Relaxed structures from a DFT study of interstitial H in amorphous In-Ga-Zn oxide (In:Ga:Zn = 5:1:6)

They can include metastable forms and reference structures, such as a clean host or a free molecule. Learned potentials proposed many of the starting structures, and made any amorphous part.

A periodic cell (Ga6HIn30O90Zn36, charge +1), relaxed in r2SCAN:
163
Lattice="12.7451 0 0 0 12.7451 0 0 0 12.7451" pbc="T T T"
O 6.204 1.583 -0.001
O 6.801 4.508 0.167
Ga 2.984 5.14 0.169
O 9.007 12.518 0.175
O 10.559 6.28 0.292
O 1.157 11.527 0.286
O 3.765 3.497 0.527
O 4.145 6.496 0.531
O 4.796 11.004 0.522
O 9.396 8.936 0.586
O 1.27 1.741 0.837
Zn 8.608 4.006 0.841
Zn 11.348 9.235 0.794
O 1.397 5.681 0.999
Zn 12.502 2.912 1.076
Zn 2.99 11.609 1.109
Zn 12.396 12.525 1.082
Zn 8.99 10.856 1.249
In 5.788 3.091 1.434
O 11.004 11.092 1.362
O 2.586 9.466 1.522
In 9.152 7.029 1.642
O 7.114 7.104 1.729
In 9.369 1.26 1.83
Zn 3.302 7.623 1.808
In 5.697 9.585 1.916
O 11.484 1.275 2.009
O 7.716 2.559 2.147
In 2.657 2.279 2.209
O 9.106 4.984 2.4
O 12.254 8.704 2.488
O 7.679 10.063 2.492
O 4.632 2.089 2.847
O 12.277 3.913 2.798
O 2.93 12.635 2.827
O 2.86 4.241 3.019
O 4.816 8.044 3.104
In 1.121 5.404 3.184
In 1.322 9.446 3.18
O 0.393 11.413 3.195
O 9.081 12.355 3.207
O 5.931 4.609 3.342
Zn 6.228 6.624 3.399
O 2.063 7.325 3.356
In 11.037 11.456 3.47
Zn 10.654 4.942 3.554
O 9.694 7.514 3.605
O 5.297 10.962 3.588
In 4.824 0.261 3.712
O 9.691 2.4 3.94
In 7.913 3.707 3.909
Zn 7.327 11.453 3.873
O 1.302 1.77 3.983
In 11.821 2.17 3.966
Ga 11.422 8.084 3.972
Zn 8.45 9.021 4.007
Ga 1.484 12.638 3.974
O 12.031 6.241 4.09
Ga 4.267 4.347 4.209
O 6.774 0.469 4.574
O 10.402 9.806 4.556
O 11.217 0.259 4.9
Zn 9.169 0.789 4.87
O 7.26 7.506 4.854
In 3.527 7.772 4.851
O 2.449 9.73 4.946
O 9.286 4.858 5.158
O 4.306 5.887 5.32
Zn 4.329 10.517 5.259
O 1.509 4.904 5.394
Zn 8.923 6.698 5.405
O 7.683 10.205 5.499
O 3.898 3.125 5.587
O 12.412 8.392 5.636
O 1.244 12.324 5.786
O 4.243 12.475 5.798
In 1.793 2.883 5.855
O 7.12 3.082 5.886
In 0.131 6.338 6.05
O 12.444 2.557 6.093
Zn 6.619 8.577 6.302
O 4.687 8.916 6.311
Zn 12.385 0.594 6.378
In 6.233 0.64 6.527
O 2.003 7.341 6.528
In 10.758 9.401 6.581
H 12.724 11.231 6.592
O 8.643 0.288 6.696
Zn 5.513 3.548 6.74
Zn 8.59 4.005 6.756
O 9.83 7.586 6.866
In 1.464 9.317 6.919
Ga 8.198 11.191 6.932
Ga 2.733 12.44 6.904
In 3.079 5.619 7.073
O 12.466 10.563 7.259
O 11.857 5.39 7.526
O 2.234 1.385 7.56
Zn 11.674 3.485 7.638
O 2.743 10.808 7.74
O 6.606 11.649 7.729
O 5.261 1.777 7.894
O 9.748 2.953 7.9
O 9.608 10.567 7.889
O 4.615 4.558 8.079
O 11.851 0.338 8.189
O 1.919 4.177 8.195
In 9.857 0.909 8.297
O 8.29 5.453 8.26
O 6.588 8.464 8.296
Zn 4.569 8.719 8.313
In 10.329 6.319 8.494
In 3.437 2.754 8.727
O 3.558 7.092 8.84
Zn 0.752 1.273 9.032
O 0.91 8.979 9.102
Zn 12.375 11.403 9.155
O 12.248 2.823 9.416
In 7.158 6.833 9.383
Zn 8.813 3.879 9.48
Zn 5.996 1.544 9.637
In 6.43 10.866 9.628
Zn 9.616 9.729 9.682
Zn 2.474 10.544 9.711
Zn 4.203 5.436 9.809
O 4.56 10.055 9.827
O 10.423 7.917 9.867
O 1.3 12.165 9.861
O 7.516 2.727 10.199
In 0.926 4.221 10.195
O 10.21 4.927 10.228
In 1.984 7.449 10.17
O 9.695 0.88 10.333
O 2.012 2.263 10.411
O 4.733 2.894 10.399
O 0.276 6.268 10.45
Zn 12.122 8.777 10.412
O 11.2 10.654 10.483
O 5.854 5.779 10.63
O 8.061 10.205 10.629
O 6.401 12.706 10.637
O 2.695 5.279 11.047
In 11.049 2.577 11.19
Zn 6.268 3.887 11.151
Zn 9.79 6.511 11.309
O 7.969 7.135 11.314
O 2.611 9.145 11.285
Zn 10.548 12.173 11.567
In 1.381 0.482 11.739
In 7.996 1.181 11.68
Zn 3.597 2.252 11.805
Zn 4.444 9.591 11.798
O 11.997 0.74 11.893
O 12.433 3.924 12.12
Zn 7.9 8.976 12.074
O 3.417 0.397 12.289
O 12.608 8.406 12.29
Zn 5.3 12.662 12.361
In 12.528 6.128 12.516
O 9.477 2.573 12.646
O 5.98 8.739 12.611
In 6.175 6.577 12.675
Zn 1.352 9.603 12.714

A periodic cell (Ga6HIn30O90Zn36, charge +1), relaxed in HSE06:
163
Lattice="12.7451 0 0 0 12.7451 0 0 0 12.7451" pbc="T T T"
O 6.223 1.593 0.002
O 6.784 4.504 0.172
Ga 2.985 5.141 0.172
O 9.009 12.535 0.178
O 10.58 6.326 0.285
O 1.161 11.536 0.291
O 3.767 3.501 0.536
O 4.146 6.492 0.536
O 4.798 11.011 0.518
O 9.384 8.942 0.592
O 1.282 1.747 0.841
Zn 8.591 4.001 0.839
Zn 11.338 9.227 0.812
O 1.394 5.672 1.003
Zn 12.514 2.914 1.087
Zn 2.992 11.622 1.117
Zn 12.38 12.521 1.077
Zn 8.991 10.863 1.251
In 5.791 3.087 1.44
O 10.995 11.093 1.391
O 2.582 9.468 1.528
In 9.163 7.028 1.638
O 7.136 7.075 1.707
In 9.367 1.264 1.843
Zn 3.314 7.629 1.816
In 5.691 9.611 1.917
O 11.474 1.28 2.012
In 2.66 2.276 2.21
O 7.722 2.569 2.156
O 9.125 4.988 2.382
O 12.273 8.701 2.493
O 7.664 10.079 2.492
O 4.63 2.053 2.81
O 12.291 3.907 2.817
O 2.926 12.622 2.853
O 2.844 4.22 3.036
O 4.822 8.065 3.104
In 1.129 5.404 3.186
In 1.327 9.444 3.177
O 0.381 11.4 3.215
O 9.069 12.374 3.226
O 5.915 4.613 3.327
Zn 6.236 6.636 3.378
O 2.075 7.315 3.357
Zn 10.669 4.942 3.55
In 11.027 11.467 3.482
O 9.712 7.532 3.585
O 5.291 10.981 3.584
In 4.809 0.265 3.728
O 9.693 2.408 3.942
In 7.926 3.738 3.899
Zn 7.32 11.464 3.886
O 1.293 1.758 3.979
In 11.814 2.168 3.964
Ga 11.437 8.084 3.969
Zn 8.453 9.031 3.999
Ga 1.466 12.632 3.975
O 12.053 6.245 4.083
Ga 4.263 4.356 4.207
O 6.73 0.461 4.635
O 10.415 9.812 4.556
O 7.278 7.51 4.836
O 11.216 0.273 4.888
Zn 9.162 0.809 4.891
In 3.521 7.758 4.853
O 2.433 9.704 4.945
O 9.32 4.877 5.133
Zn 4.301 10.495 5.23
O 4.281 5.88 5.325
O 1.507 4.895 5.412
Zn 8.947 6.713 5.389
O 7.687 10.215 5.501
O 3.889 3.109 5.561
O 12.415 8.379 5.635
In 1.794 2.872 5.822
O 7.132 3.195 5.841
O 1.227 12.325 5.788
O 4.208 12.445 5.81
In 0.129 6.332 6.043
O 12.457 2.56 6.09
Zn 6.614 8.563 6.289
O 4.681 8.905 6.295
Zn 12.372 0.601 6.375
O 1.995 7.328 6.534
In 6.144 0.518 6.566
In 10.777 9.395 6.566
H 0.033 11.222 6.574
O 8.665 0.276 6.722
Zn 5.508 3.517 6.715
Zn 8.609 4.038 6.737
O 9.858 7.585 6.857
In 1.461 9.295 6.926
Ga 8.227 11.186 6.931
Ga 2.698 12.428 6.914
In 3.061 5.603 7.075
O 12.482 10.565 7.233
O 11.855 5.408 7.52
O 2.237 1.387 7.556
Zn 11.694 3.501 7.645
O 2.719 10.797 7.74
O 6.633 11.6 7.75
O 5.274 1.764 7.885
O 9.756 2.966 7.886
O 9.622 10.528 7.87
O 4.592 4.531 8.062
O 11.842 0.35 8.187
O 1.92 4.186 8.232
In 9.863 0.941 8.299
O 8.302 5.466 8.259
O 6.578 8.387 8.273
Zn 4.591 8.692 8.313
In 10.331 6.329 8.489
In 3.428 2.752 8.723
O 3.539 7.083 8.841
Zn 0.749 1.282 9.041
O 0.905 8.972 9.103
Zn 12.373 11.409 9.135
O 12.246 2.834 9.435
In 7.157 6.805 9.39
Zn 8.826 3.887 9.465
Zn 6.013 1.573 9.637
Zn 9.611 9.727 9.672
Zn 2.464 10.537 9.709
In 6.426 10.888 9.662
Zn 4.194 5.43 9.795
O 4.58 10.049 9.825
O 10.428 7.917 9.859
O 1.294 12.169 9.869
O 7.525 2.746 10.213
In 0.932 4.219 10.215
O 10.209 4.951 10.214
In 1.98 7.453 10.162
O 9.695 0.906 10.327
O 2.004 2.257 10.414
O 4.72 2.885 10.387
Zn 12.113 8.791 10.423
O 0.305 6.265 10.479
O 11.191 10.668 10.463
O 5.843 5.776 10.63
O 8.043 10.173 10.617
O 6.413 12.725 10.638
O 2.701 5.257 11.057
In 11.066 2.571 11.208
Zn 6.251 3.885 11.158
Zn 9.796 6.523 11.302
O 7.958 7.116 11.31
O 2.612 9.139 11.274
Zn 10.542 12.191 11.545
In 1.386 0.476 11.745
In 8.007 1.203 11.689
Zn 3.577 2.271 11.805
Zn 4.446 9.587 11.798
O 12.006 0.739 11.895
O 12.428 3.926 12.127
Zn 7.887 8.952 12.074
O 3.414 0.409 12.289
O 12.609 8.423 12.295
Zn 5.296 12.685 12.36
In 12.538 6.134 12.523
O 9.487 2.576 12.646
O 5.969 8.73 12.635
In 6.166 6.57 12.678
Zn 1.363 9.608 12.712

A periodic cell (Ga6HIn30O90Zn36, charge +1), relaxed in r2SCAN:
163
Lattice="12.7451 0 0 0 12.7451 0 0 0 12.7451" pbc="T T T"
Zn 1.238 9.54 0.139
O 6.767 4.508 0.18
Ga 2.95 5.134 0.188
O 1.235 11.523 0.249
O 8.988 12.517 0.171
O 10.508 6.289 0.316
O 3.727 3.449 0.467
O 4.676 11.05 0.544
O 4.106 6.481 0.615
O 9.337 8.925 0.639
O 1.397 1.711 0.747
Zn 8.578 3.992 0.848
Zn 11.273 9.175 0.792
O 1.364 5.675 1.028
Zn 12.528 2.808 1.096
Zn 12.4 12.461 1.052
Zn 8.966 10.875 1.271
O 11.006 11.062 1.318
Zn 2.904 11.377 1.334
In 5.762 3.066 1.399
In 9.079 6.999 1.665
O 2.46 9.421 1.672
In 9.402 1.269 1.824
O 7.042 7.111 1.788
Zn 3.255 7.585 1.921
O 11.54 1.226 2.038
In 5.682 9.574 1.964
O 7.681 2.532 2.134
In 2.656 2.332 2.225
O 9.072 4.955 2.411
O 12.194 8.677 2.477
O 7.652 10.064 2.515
O 12.277 3.855 2.805
O 2.962 12.679 2.783
O 4.632 2.14 2.865
O 2.857 4.304 2.998
O 9.099 12.332 3.148
In 1.064 5.388 3.224
O 4.776 8.07 3.179
O 0.414 11.394 3.179
O 5.923 4.635 3.413
In 1.197 9.363 3.404
In 11.038 11.403 3.427
Zn 6.198 6.647 3.501
O 2.018 7.309 3.462
Zn 10.625 4.845 3.558
O 9.603 7.496 3.617
O 5.27 10.986 3.581
In 4.867 0.302 3.691
O 1.312 1.804 3.913
O 9.692 2.369 3.907
In 7.864 3.661 3.913
Ga 11.335 8.029 3.938
Zn 7.323 11.469 3.866
Ga 1.499 12.672 3.904
In 11.831 2.107 4.058
O 11.951 6.187 4.109
Zn 8.422 9.04 4.065
Ga 4.233 4.406 4.23
O 6.836 0.499 4.534
O 10.333 9.807 4.553
Zn 9.188 0.742 4.837
O 11.226 0.16 4.904
O 7.234 7.529 4.962
In 3.493 7.84 4.951
O 2.47 9.782 5.051
O 9.187 4.833 5.163
O 4.282 5.947 5.347
Zn 4.35 10.585 5.297
O 1.502 4.979 5.44
Zn 8.918 6.695 5.439
O 12.472 8.455 5.421
O 7.616 10.245 5.507
O 3.824 3.173 5.58
O 1.406 12.396 5.695
In 1.706 2.903 5.833
O 4.352 12.569 5.756
O 7.06 3.007 5.938
O 12.404 2.608 6.051
In 0.108 6.442 6.059
Zn 6.586 8.645 6.374
O 4.667 8.998 6.407
Zn 12.335 12.434 6.386
In 6.337 0.749 6.513
O 1.96 7.464 6.645
In 10.874 9.422 6.564
O 8.671 0.309 6.683
Zn 5.429 3.54 6.739
Zn 8.5 4.033 6.78
O 10.001 7.554 6.805
Ga 2.83 12.62 6.816
Ga 8.212 11.215 6.922
In 3.023 5.67 7.081
In 1.534 9.519 7.105
O 12.474 10.577 7.27
O 2.216 1.493 7.54
Zn 11.645 3.509 7.562
O 11.898 5.422 7.551
O 6.629 11.711 7.727
O 2.882 11.083 7.822
O 5.199 1.761 7.895
O 9.698 3.02 7.904
O 9.582 10.5 7.855
O 11.819 0.309 8.133
O 4.582 4.604 8.062
In 9.897 0.984 8.274
O 1.89 4.289 8.275
O 8.256 5.527 8.277
O 6.543 8.585 8.414
Zn 4.503 8.797 8.401
In 10.342 6.32 8.508
In 3.388 2.821 8.726
Zn 0.652 1.309 8.901
O 3.581 7.13 8.893
Zn 12.389 11.34 9.127
O 0.93 8.929 9.221
O 12.159 2.818 9.388
In 7.136 6.89 9.433
Zn 8.777 3.907 9.495
Zn 5.943 1.555 9.641
In 6.49 10.853 9.589
Zn 9.62 9.744 9.663
Zn 3.094 11.677 9.718
Zn 4.191 5.425 9.819
O 1.212 12.297 9.794
O 10.388 7.917 9.888
O 4.518 10.22 9.922
In 1.903 7.282 10.113
O 7.486 2.737 10.219
In 0.841 4.198 10.203
O 10.166 4.947 10.25
O 9.68 0.901 10.324
O 1.947 2.344 10.405
O 4.716 2.976 10.372
Zn 12.097 8.784 10.434
O 0.164 6.203 10.489
O 11.194 10.654 10.494
O 6.433 12.703 10.604
O 5.821 5.825 10.664
H 2.289 9.504 10.715
O 8.077 10.206 10.659
Zn 6.259 3.93 11.139
O 2.66 5.326 11.066
In 11.007 2.547 11.198
O 3.488 0.216 11.296
Zn 9.761 6.536 11.322
O 7.929 7.148 11.377
O 2.605 8.946 11.453
Zn 10.515 12.166 11.55
In 1.344 0.497 11.69
In 7.949 1.161 11.682
Zn 3.537 2.237 11.702
Zn 4.461 9.669 11.831
O 11.97 0.722 11.945
Zn 7.879 8.993 12.104
O 12.39 3.864 12.163
Zn 5.186 12.634 12.25
O 12.569 8.371 12.308
In 12.472 6.066 12.563
O 6.084 1.531 12.723
O 9.437 2.55 12.662
In 6.123 6.588 12.724
O 5.946 8.772 12.664

A periodic cell (Ga6HIn30O90Zn36, charge +1), relaxed in HSE06:
163
Lattice="12.7451 0 0 0 12.7451 0 0 0 12.7451" pbc="T T T"
Zn 1.253 9.551 0.122
O 6.752 4.499 0.19
Ga 2.955 5.136 0.191
O 8.994 12.527 0.169
O 10.528 6.338 0.31
O 1.239 11.533 0.256
O 3.736 3.456 0.472
O 4.682 11.053 0.537
O 4.111 6.475 0.621
O 9.324 8.928 0.643
O 1.423 1.733 0.735
Zn 11.265 9.158 0.814
Zn 8.566 3.982 0.85
O 1.359 5.662 1.027
Zn 12.54 2.808 1.103
Zn 12.384 12.45 1.053
Zn 8.971 10.879 1.279
O 11.003 11.053 1.349
Zn 2.913 11.381 1.339
In 5.77 3.044 1.396
In 9.09 6.996 1.668
O 2.462 9.423 1.666
In 9.407 1.267 1.831
O 7.062 7.077 1.77
Zn 3.269 7.591 1.926
O 11.538 1.229 2.036
In 5.677 9.596 1.967
O 7.689 2.533 2.144
In 2.663 2.336 2.226
O 9.092 4.956 2.395
O 12.205 8.682 2.501
O 7.641 10.074 2.516
O 4.63 2.105 2.828
O 12.292 3.848 2.816
O 2.961 12.668 2.8
O 2.849 4.296 3.007
In 1.068 5.388 3.222
O 4.78 8.086 3.175
O 0.409 11.386 3.196
O 9.103 12.342 3.157
O 5.92 4.635 3.434
In 1.212 9.367 3.384
In 11.036 11.399 3.442
Zn 6.207 6.656 3.484
O 2.023 7.307 3.461
Zn 10.632 4.836 3.556
O 9.62 7.504 3.609
O 5.26 10.998 3.575
In 4.853 0.303 3.712
O 1.314 1.799 3.901
O 9.702 2.375 3.907
In 7.864 3.666 3.911
Zn 7.315 11.472 3.876
Ga 1.492 12.669 3.902
Ga 11.348 8.018 3.95
In 11.834 2.103 4.054
O 11.968 6.177 4.106
Zn 8.428 9.046 4.063
Ga 4.226 4.425 4.234
O 6.81 0.491 4.552
O 10.342 9.812 4.567
Zn 9.204 0.749 4.842
O 11.239 0.163 4.896
O 7.242 7.538 4.942
In 3.484 7.838 4.951
O 2.449 9.763 5.049
O 9.172 4.834 5.149
Zn 4.332 10.579 5.286
O 4.257 5.953 5.355
Zn 8.917 6.697 5.429
O 1.51 4.973 5.451
O 12.437 8.415 5.46
O 7.62 10.254 5.511
O 3.817 3.169 5.558
O 1.406 12.413 5.691
In 1.71 2.896 5.803
O 4.342 12.56 5.765
O 7.06 3.009 5.928
O 12.416 2.631 6.033
In 0.115 6.423 6.058
Zn 6.582 8.637 6.363
O 4.66 8.995 6.393
Zn 12.337 12.415 6.382
In 6.335 0.735 6.522
O 1.954 7.462 6.649
In 10.863 9.405 6.57
O 8.686 0.31 6.692
Zn 5.417 3.521 6.725
Zn 8.497 4.029 6.77
O 9.949 7.568 6.824
Ga 2.82 12.621 6.818
Ga 8.223 11.219 6.92
In 3.012 5.671 7.088
In 1.528 9.506 7.118
O 12.473 10.557 7.267
O 2.224 1.507 7.532
O 11.866 5.439 7.531
Zn 11.653 3.521 7.56
O 6.651 11.717 7.737
O 9.586 10.496 7.844
O 2.854 11.088 7.824
O 5.209 1.756 7.89
O 9.702 3.017 7.894
O 4.561 4.591 8.048
O 11.82 0.316 8.122
In 9.911 0.997 8.27
O 1.895 4.316 8.312
O 8.243 5.52 8.274
O 6.536 8.526 8.396
Zn 4.524 8.775 8.399
In 10.322 6.33 8.5
In 3.377 2.83 8.721
Zn 0.654 1.317 8.906
O 3.568 7.124 8.894
Zn 12.391 11.349 9.117
O 0.948 8.923 9.238
O 12.155 2.825 9.401
In 7.131 6.866 9.433
Zn 8.787 3.909 9.484
Zn 5.955 1.583 9.641
In 6.489 10.887 9.598
Zn 9.614 9.745 9.656
Zn 3.086 11.676 9.722
Zn 4.188 5.421 9.813
O 1.207 12.308 9.807
O 10.398 7.924 9.874
O 4.537 10.23 9.92
In 1.906 7.269 10.114
O 7.494 2.751 10.236
In 0.839 4.196 10.216
O 10.154 4.981 10.23
O 9.686 0.921 10.314
O 1.94 2.348 10.401
O 4.702 2.98 10.36
Zn 12.098 8.789 10.443
O 0.185 6.197 10.514
O 11.189 10.663 10.478
O 8.051 10.176 10.637
O 6.447 12.723 10.603
O 5.816 5.821 10.667
H 2.283 9.475 10.69
Zn 6.247 3.926 11.149
O 2.662 5.325 11.076
In 11.023 2.526 11.213
O 3.481 0.227 11.306
Zn 9.767 6.557 11.316
O 7.919 7.136 11.365
O 2.61 8.941 11.435
Zn 10.511 12.176 11.532
In 1.348 0.494 11.7
In 7.961 1.173 11.685
Zn 3.519 2.257 11.697
Zn 4.467 9.663 11.828
O 11.979 0.715 11.948
Zn 7.867 8.974 12.1
O 12.378 3.862 12.164
Zn 5.188 12.647 12.242
O 12.571 8.388 12.318
In 12.477 6.066 12.568
O 6.108 1.531 12.722
O 9.447 2.544 12.665
In 6.12 6.58 12.728
O 5.937 8.763 12.688

A periodic cell (Ga6HIn30O90Zn36, charge -1), relaxed in r2SCAN:
163
Lattice="12.7451 0 0 0 12.7451 0 0 0 12.7451" pbc="T T T"
O 6.209 1.565 0.043
O 6.769 4.52 0.189
Ga 2.971 5.174 0.187
O 9.004 12.533 0.187
O 10.576 6.323 0.329
O 1.147 11.538 0.289
O 3.762 3.529 0.54
O 4.804 11.009 0.529
O 4.139 6.524 0.564
O 9.371 8.962 0.597
O 1.305 1.789 0.82
Zn 11.328 9.242 0.781
Zn 8.573 4.027 0.873
O 1.404 5.719 1.048
Zn 12.497 2.894 1.124
Zn 2.985 11.611 1.085
Zn 12.378 12.512 1.092
Zn 8.976 10.884 1.272
In 5.767 3.088 1.444
O 10.989 11.087 1.386
In 9.135 7.051 1.649
O 2.567 9.476 1.556
O 7.096 7.12 1.781
In 9.401 1.298 1.854
Zn 3.3 7.639 1.862
In 5.703 9.59 1.939
O 11.524 1.252 2.081
In 2.636 2.341 2.237
O 7.693 2.585 2.172
O 9.093 5.01 2.419
O 12.24 8.711 2.459
O 7.681 10.076 2.538
O 12.292 3.89 2.85
O 2.932 12.649 2.78
O 4.606 2.137 2.874
O 2.854 4.303 3.05
O 4.822 8.063 3.163
In 1.291 9.45 3.224
O 0.386 11.43 3.21
O 9.079 12.371 3.198
In 1.1 5.43 3.265
O 5.921 4.663 3.412
O 2.057 7.349 3.393
Zn 10.663 4.879 3.548
Zn 6.243 6.672 3.484
In 11.024 11.438 3.485
O 9.685 7.541 3.593
O 5.302 10.969 3.598
In 4.798 0.27 3.681
O 9.719 2.416 3.9
In 7.885 3.72 3.924
Zn 7.318 11.494 3.9
O 1.339 1.794 3.977
Ga 11.418 8.092 3.951
Ga 1.508 12.664 3.951
In 11.86 2.124 4.083
O 11.995 6.244 4.103
Zn 8.475 9.07 4.065
Ga 4.243 4.401 4.256
O 6.726 0.537 4.475
O 10.358 9.808 4.6
Zn 9.186 0.819 4.847
In 3.485 7.825 4.918
O 2.491 9.78 4.934
O 11.191 0.199 4.951
O 7.348 7.532 4.951
O 9.272 4.813 5.162
Zn 4.352 10.569 5.296
O 4.267 5.94 5.373
Zn 9.03 6.683 5.402
O 1.449 4.977 5.468
O 12.528 8.532 5.456
O 3.855 3.185 5.629
O 7.719 10.288 5.58
O 1.369 12.326 5.736
O 4.277 12.537 5.786
In 1.737 2.906 5.916
O 7.067 3.136 5.91
O 12.437 2.565 6.081
In 12.725 6.42 6.121
Zn 6.644 8.645 6.347
O 4.713 8.961 6.332
Zn 12.3 12.491 6.434
In 6.252 0.806 6.455
O 8.48 0.508 6.595
O 10.48 7.197 6.612
O 1.916 7.441 6.597
In 10.784 9.334 6.622
Zn 5.475 3.662 6.774
Zn 8.627 3.946 6.764
In 1.336 9.496 6.839
Ga 2.78 12.487 6.906
Ga 8.167 11.394 6.959
In 2.972 5.675 7.096
O 12.305 10.608 7.26
O 2.277 1.406 7.595
Zn 11.689 3.375 7.642
O 12.086 5.278 7.735
O 2.732 10.845 7.741
O 6.495 11.745 7.677
H 9.397 9.16 7.789
O 5.28 1.865 7.904
O 9.741 2.901 7.931
O 4.578 4.652 8.109
O 11.899 0.385 8.204
O 1.932 4.166 8.222
O 9.455 11.439 8.233
In 9.851 0.798 8.32
O 8.398 5.511 8.286
O 6.563 8.426 8.313
Zn 4.547 8.746 8.326
In 10.482 6.226 8.556
In 3.455 2.788 8.759
O 3.502 7.15 8.868
Zn 0.751 1.273 8.989
Zn 12.355 11.365 9.132
O 0.849 9.063 9.155
In 7.23 6.862 9.434
O 12.263 2.821 9.462
Zn 8.824 3.852 9.469
Zn 9.611 9.838 9.478
Zn 6.013 1.557 9.635
In 6.448 10.921 9.565
Zn 2.45 10.566 9.71
Zn 4.182 5.537 9.826
O 4.575 10.098 9.829
O 10.394 7.859 9.881
O 1.27 12.163 9.887
O 7.494 2.773 10.241
In 0.914 4.239 10.182
In 1.913 7.518 10.165
O 10.216 4.833 10.328
O 9.714 1.009 10.393
O 2.013 2.278 10.43
O 4.736 2.879 10.438
Zn 12.04 8.817 10.435
O 0.256 6.277 10.48
O 8.025 10.077 10.513
O 11.137 10.66 10.494
O 5.85 5.828 10.641
O 6.435 12.725 10.645
O 2.685 5.297 11.069
In 11.038 2.639 11.212
Zn 6.228 3.934 11.153
Zn 9.815 6.486 11.331
O 2.626 9.168 11.302
O 7.984 7.09 11.397
Zn 10.539 12.227 11.534
In 1.357 0.501 11.735
In 8.005 1.225 11.713
Zn 3.547 2.271 11.828
Zn 4.473 9.611 11.783
O 11.983 0.766 11.959
Zn 7.923 8.982 12.042
O 12.44 3.944 12.176
O 3.411 0.391 12.265
O 12.606 8.423 12.291
Zn 5.293 12.668 12.342
In 12.542 6.133 12.553
O 5.998 8.753 12.627
O 9.486 2.595 12.731
In 6.167 6.597 12.714
Zn 1.357 9.608 12.732

A periodic cell (Ga6HIn30O90Zn36, charge -1), relaxed in HSE06:
163
Lattice="12.7451 0 0 0 12.7451 0 0 0 12.7451" pbc="T T T"
O 6.235 1.562 0.05
O 6.75 4.507 0.2
Ga 2.972 5.161 0.199
O 9.013 12.545 0.188
O 10.598 6.376 0.312
O 1.156 11.549 0.291
O 4.807 11.013 0.521
O 3.771 3.522 0.556
O 4.137 6.51 0.569
O 9.357 8.966 0.599
O 1.327 1.805 0.819
Zn 11.32 9.224 0.8
Zn 8.555 4.018 0.878
Zn 12.513 2.897 1.133
O 1.398 5.706 1.052
Zn 2.994 11.632 1.085
Zn 12.371 12.508 1.089
Zn 8.981 10.889 1.277
In 5.772 3.065 1.446
O 10.992 11.081 1.405
O 2.566 9.469 1.55
In 9.147 7.045 1.644
O 7.119 7.081 1.758
In 9.409 1.3 1.862
Zn 3.308 7.637 1.866
In 5.69 9.616 1.943
O 11.525 1.255 2.083
In 2.644 2.345 2.243
O 7.698 2.586 2.187
O 9.115 5.01 2.402
O 12.257 8.708 2.475
O 7.666 10.088 2.537
O 2.936 12.64 2.797
O 4.606 2.109 2.853
O 12.306 3.886 2.865
O 2.846 4.296 3.06
O 4.825 8.076 3.155
In 1.304 9.452 3.208
O 0.386 11.42 3.222
O 9.086 12.377 3.2
In 1.103 5.43 3.271
O 5.918 4.666 3.431
O 2.063 7.343 3.397
Zn 10.668 4.867 3.547
Zn 6.252 6.682 3.461
In 11.027 11.437 3.489
O 9.701 7.548 3.574
O 5.292 10.98 3.596
In 4.788 0.271 3.705
O 9.73 2.417 3.898
In 7.882 3.721 3.926
Zn 7.313 11.496 3.91
Ga 1.502 12.662 3.946
O 1.339 1.79 3.969
Ga 11.431 8.083 3.956
In 11.863 2.122 4.081
O 12.004 6.236 4.112
Zn 8.483 9.076 4.055
Ga 4.237 4.419 4.26
O 6.705 0.528 4.496
O 10.377 9.806 4.594
Zn 9.203 0.82 4.849
O 11.205 0.199 4.939
O 7.357 7.543 4.924
In 3.479 7.822 4.92
O 2.473 9.761 4.933
O 9.258 4.809 5.147
Zn 4.336 10.563 5.29
O 4.243 5.945 5.381
Zn 9.031 6.681 5.375
O 1.454 4.974 5.478
O 12.515 8.502 5.484
O 3.842 3.189 5.614
O 7.733 10.297 5.585
O 1.372 12.347 5.73
O 4.272 12.528 5.796
In 1.738 2.902 5.891
O 7.067 3.142 5.903
O 12.447 2.583 6.069
In 12.733 6.41 6.122
Zn 6.643 8.633 6.331
O 4.71 8.956 6.32
Zn 12.305 12.483 6.43
In 6.259 0.783 6.47
O 8.489 0.499 6.595
O 10.44 7.208 6.616
O 1.914 7.436 6.609
In 10.787 9.321 6.609
Zn 5.459 3.636 6.765
Zn 8.623 3.945 6.759
In 1.33 9.486 6.84
Ga 2.773 12.494 6.904
Ga 8.178 11.391 6.97
In 2.964 5.668 7.102
O 12.3 10.599 7.245
O 2.282 1.417 7.59
Zn 11.699 3.384 7.646
O 12.054 5.298 7.716
H 9.378 9.226 7.729
O 2.705 10.852 7.732
O 6.505 11.739 7.683
O 5.284 1.853 7.897
O 9.744 2.893 7.923
O 4.561 4.639 8.103
O 11.894 0.39 8.194
In 9.855 0.805 8.327
O 1.935 4.184 8.254
O 8.388 5.495 8.289
O 6.558 8.341 8.283
Zn 4.576 8.718 8.328
O 9.421 11.472 8.281
In 10.454 6.237 8.538
In 3.447 2.79 8.757
O 3.49 7.143 8.881
Zn 0.749 1.278 8.992
O 0.836 9.07 9.149
Zn 12.356 11.368 9.119
In 7.215 6.821 9.436
O 12.266 2.835 9.476
Zn 8.844 3.844 9.467
Zn 9.596 9.864 9.502
Zn 6.023 1.583 9.635
In 6.445 10.959 9.577
Zn 2.45 10.577 9.698
Zn 4.163 5.525 9.83
O 4.6 10.094 9.82
O 10.394 7.872 9.852
O 1.265 12.17 9.894
In 1.903 7.545 10.141
In 0.926 4.235 10.203
O 7.502 2.783 10.258
O 10.217 4.861 10.311
O 9.724 1.038 10.395
O 2.006 2.267 10.429
O 4.724 2.871 10.428
Zn 12.027 8.829 10.444
O 0.302 6.279 10.506
O 7.982 10.045 10.503
O 11.139 10.676 10.49
O 6.447 -0.001 10.647
O 5.835 5.818 10.648
O 2.692 5.238 11.09
In 11.054 2.633 11.226
Zn 6.215 3.926 11.162
Zn 9.819 6.507 11.316
O 2.627 9.176 11.279
O 7.972 7.071 11.382
Zn 10.543 12.247 11.529
In 1.365 0.498 11.739
In 8.019 1.239 11.721
Zn 3.528 2.288 11.827
Zn 4.48 9.608 11.775
O 11.998 0.77 11.961
Zn 7.9 8.956 12.043
O 12.431 3.948 12.18
O 3.413 0.4 12.262
O 12.609 8.44 12.292
Zn 5.294 12.685 12.339
In 12.554 6.138 12.556
O 9.496 2.595 12.74
In 6.157 6.583 12.719
O 5.98 8.737 12.655
Zn 1.369 9.617 12.719
